Relaxed structures: Sr3PbTe4

One point defect at a time was put into Sr3PbTe4: Pb vacancy; Sr-on-Pb antisite; Sr interstitial. The perfect cell has 32 atoms. Its lattice was held, and the atoms relaxed.

Sr3PbTe4 (P4/mmm), relaxed in r2SCAN:
{"group": "P4/mmm", "cell": {"a": 4.71, "c": 13.363}, "sites": [["Pb", "1b", 0, 0, 0.5], ["Sr", "1a", 0, 0, 0], ["Sr", "2h", 0.5, 0.5, 0.2518], ["Te", "1c", 0.5, 0.5, 0], ["Te", "1d", 0.5, 0.5, 0.5], ["Te", "2g", 0, 0, 0.2523]]}

A neutral Pb vacancy in Sr3PbTe4 (P4/mmm), 32-atom cell, relaxed in r2SCAN:
{"group": "I4/mmm", "cell": {"a": 9.42, "c": 26.726}, "sites": [["Pb", "2b", 0, 0, 0.5], ["Pb", "4c", 0, 0.5, 0], ["Sr", "4d", 0, 0.5, 0.25], ["Sr", "4e", 0, 0, 0.2491], ["Sr", "16m", 0.2477, 0.2477, 0.1246], ["Te", "4e", 0, 0, 0.1236], ["Te", "4e", 0, 0, 0.377], ["Te", "8f", 0.25, 0.25, 0.25], ["Te", "8g", 0, 0.5, 0.1236], ["Te", "8h", 0.2299, 0.2299, 0.5]]}

A neutral Pb vacancy in Sr3PbTe4 (P4/mmm), 32-atom cell, relaxed in PBEsol:
{"group": "I4/mmm", "cell": {"a": 9.281, "c": 26.343}, "sites": [["Pb", "2b", 0, 0, 0.5], ["Pb", "4c", 0, 0.5, 0], ["Sr", "4d", 0, 0.5, 0.25], ["Sr", "4e", 0, 0, 0.2493], ["Sr", "16m", 0.2479, 0.2479, 0.1245], ["Te", "4e", 0, 0, 0.1236], ["Te", "4e", 0, 0, 0.3767], ["Te", "8f", 0.25, 0.25, 0.25], ["Te", "8g", 0, 0.5, 0.1238], ["Te", "8h", 0.2328, 0.2328, 0.5]]}

A neutral Pb vacancy in Sr3PbTe4 (P4/mmm), 32-atom cell, relaxed in r2SCAN+rVV10:
{"group": "I4/mmm", "cell": {"a": 9.362, "c": 26.561}, "sites": [["Pb", "2b", 0, 0, 0.5], ["Pb", "4c", 0, 0.5, 0], ["Sr", "4d", 0, 0.5, 0.25], ["Sr", "4e", 0, 0, 0.2488], ["Sr", "16m", 0.2479, 0.2479, 0.1245], ["Te", "4e", 0, 0, 0.1225], ["Te", "4e", 0, 0, 0.3769], ["Te", "8f", 0.25, 0.25, 0.25], ["Te", "8g", 0, 0.5, 0.1237], ["Te", "8h", 0.2311, 0.2311, 0.5]]}

A neutral Sr-on-Pb antisite in Sr3PbTe4 (P4/mmm), 32-atom cell, relaxed in r2SCAN:
{"group": "I4/mmm", "cell": {"a": 9.42, "c": 26.726}, "sites": [["Pb", "2b", 0, 0, 0.5], ["Pb", "4c", 0, 0.5, 0], ["Sr", "2a", 0, 0, 0], ["Sr", "4d", 0, 0.5, 0.25], ["Sr", "4e", 0, 0, 0.2499], ["Sr", "16m", 0.2495, 0.2495, 0.3757], ["Te", "4e", 0, 0, 0.1247], ["Te", "4e", 0, 0, 0.376], ["Te", "8f", 0.25, 0.25, 0.25], ["Te", "8g", 0, 0.5, 0.1239], ["Te", "8h", 0.2481, 0.2481, 0.5]]}

A neutral Sr-on-Pb antisite in Sr3PbTe4 (P4/mmm), 32-atom cell, relaxed in PBEsol:
{"group": "I4/mmm", "cell": {"a": 9.281, "c": 26.343}, "sites": [["Pb", "2b", 0, 0, 0.5], ["Pb", "4c", 0, 0.5, 0], ["Sr", "2a", 0, 0, 0], ["Sr", "4d", 0, 0.5, 0.25], ["Sr", "4e", 0, 0, 0.25], ["Sr", "16m", 0.2496, 0.2496, 0.3756], ["Te", "4e", 0, 0, 0.1248], ["Te", "4e", 0, 0, 0.3761], ["Te", "8f", 0.25, 0.25, 0.25], ["Te", "8g", 0, 0.5, 0.1239], ["Te", "8h", 0.248, 0.248, 0.5]]}

A neutral Sr-on-Pb antisite in Sr3PbTe4 (P4/mmm), 32-atom cell, relaxed in r2SCAN+rVV10:
{"group": "I4/mmm", "cell": {"a": 9.362, "c": 26.561}, "sites": [["Pb", "2b", 0, 0, 0.5], ["Pb", "4c", 0, 0.5, 0], ["Sr", "2a", 0, 0, 0], ["Sr", "4d", 0, 0.5, 0.25], ["Sr", "4e", 0, 0, 0.25], ["Sr", "16m", 0.2496, 0.2496, 0.3757], ["Te", "4e", 0, 0, 0.1248], ["Te", "4e", 0, 0, 0.3761], ["Te", "8f", 0.25, 0.25, 0.25], ["Te", "8g", 0, 0.5, 0.1239], ["Te", "8h", 0.2481, 0.2481, 0.5]]}

A neutral Sr interstitial in Sr3PbTe4 (P4/mmm), 32-atom cell, relaxed in r2SCAN:
{"group": "C2/m", "cell": {"a": 28.337, "b": 9.42, "c": 9.42, "beta": 109.41}, "sites": [["Pb", "2a", 0, 0, 0], ["Pb", "2c", 0, 0, 0.5], ["Pb", "4i", 0.0339, 0.5, 0.1591], ["Sr", "2d", 0, 0.5, 0.5], ["Sr", "4i", 0.2445, 0, 0.7437], ["Sr", "4i", 0.25, 0.5, 0.7502], ["Sr", "8j", 0.1253, 0.2517, 0.3722], ["Sr", "8j", 0.1262, 0.247, 0.8723], ["Te", "4e", 0.25, 0.25, 0], ["Te", "4f", 0.25, 0.25, 0.5], ["Te", "4i", 0.1226, 0, 0.6165], ["Te", "4i", 0.1239, 0, 0.1236], ["Te", "4i", 0.1247, 0.5, 0.6233], ["Te", "4i", 0.1365, 0.5, 0.1185], ["Te", "8j", 0.0035, 0.2265, 0.7441]]}

A neutral Sr interstitial in Sr3PbTe4 (P4/mmm), 32-atom cell, relaxed in PBEsol:
{"group": "C2/m", "cell": {"a": 27.93, "b": 9.281, "c": 9.281, "beta": 109.41}, "sites": [["Pb", "2a", 0, 0, 0], ["Pb", "2c", 0, 0, 0.5], ["Pb", "4i", 0.0347, 0.5, 0.1594], ["Sr", "2d", 0, 0.5, 0.5], ["Sr", "4i", 0.2436, 0, 0.7426], ["Sr", "4i", 0.25, 0, 0.2497], ["Sr", "8j", 0.1254, 0.252, 0.3713], ["Sr", "8j", 0.1263, 0.2472, 0.8715], ["Te", "4e", 0.25, 0.25, 0], ["Te", "4f", 0.25, 0.25, 0.5], ["Te", "4i", 0.1219, 0, 0.6149], ["Te", "4i", 0.1237, 0, 0.1224], ["Te", "4i", 0.1247, 0.5, 0.6225], ["Te", "4i", 0.1376, 0.5, 0.1184], ["Te", "8j", 0.0034, 0.2264, 0.7439]]}

A neutral Sr interstitial in Sr3PbTe4 (P4/mmm), 32-atom cell, relaxed in r2SCAN+rVV10:
{"group": "C2/m", "cell": {"a": 28.162, "b": 9.362, "c": 9.362, "beta": 109.42}, "sites": [["Pb", "2a", 0, 0, 0], ["Pb", "2c", 0, 0, 0.5], ["Pb", "4i", 0.0341, 0.5, 0.9092], ["Sr", "2d", 0, 0.5, 0.5], ["Sr", "4i", 0.2442, 0, 0.7452], ["Sr", "4i", 0.25, 0, 0.2502], ["Sr", "8j", 0.1252, 0.2521, 0.8791], ["Sr", "8j", 0.1263, 0.2469, 0.3809], ["Te", "4e", 0.25, 0.25, 0], ["Te", "4f", 0.25, 0.25, 0.5], ["Te", "4i", 0.1224, 0, 0.6294], ["Te", "4i", 0.1238, 0, 0.1246], ["Te", "4i", 0.1247, 0.5, 0.6266], ["Te", "4i", 0.1368, 0.5, 0.156], ["Te", "8j", 0.0036, 0.2265, 0.263]]}
